Relaxed crystal structures

RbClO4 (I41/amd), relaxed in HSE06:
{"group": "I4_1/amd", "origin": 2, "cell": {"a": 5.406, "c": 14.113}, "sites": [["Rb", "4a", 0, 0.75, 0.125], ["Cl", "4b", 0, 0.25, 0.375], ["O", "16h", 0, 0.0317, 0.3168]]}

NaClO4 (I41/a), relaxed in HSE06:
{"group": "I4_1/a", "origin": 2, "cell": {"a": 4.874, "c": 13.469}, "sites": [["Na", "4b", 0, 0.25, 0.625], ["Cl", "4a", 0, 0.25, 0.125], ["O", "16f", 0.2135, 0.1351, 0.0643]]}

CsClO4 (I41/amd), relaxed in HSE06:
{"group": "I4_1/amd", "origin": 2, "cell": {"a": 5.621, "c": 14.811}, "sites": [["Cs", "4a", 0, 0.75, 0.125], ["Cl", "4b", 0, 0.25, 0.375], ["O", "16h", 0, 0.0402, 0.3194]]}

CaSO4 (I-4), relaxed in HSE06:
{"group": "I-4", "cell": {"a": 5.913, "c": 8.41}, "sites": [["S", "2a", 0, 0, 0], ["Ca", "2c", 0, 0.5, 0.25], ["O", "8g", 0.0489, 0.197, 0.1007]]}

AlTaO4 (F-43m), relaxed in HSE06:
{"group": "F-43m", "cell": {"a": 8.264}, "sites": [["Al", "4a", 0, 0, 0], ["Ta", "4c", 0.25, 0.25, 0.25], ["O", "16e", 0.1219, 0.1219, 0.1219]]}

ZnWO4 (F-43m), relaxed in HSE06:
{"group": "F-43m", "cell": {"a": 8.526}, "sites": [["Zn", "4a", 0, 0, 0], ["W", "4c", 0.25, 0.25, 0.25], ["O", "16e", 0.1306, 0.1306, 0.1306]]}

ZnWO4 (Fd-3m), relaxed in HSE06:
{"group": "Fd-3m", "origin": 2, "cell": {"a": 8.628}, "sites": [["Zn", "8a", 0.125, 0.125, 0.125], ["W", "8b", 0.375, 0.375, 0.375], ["O", "32e", 0.2567, 0.2567, 0.2567]]}
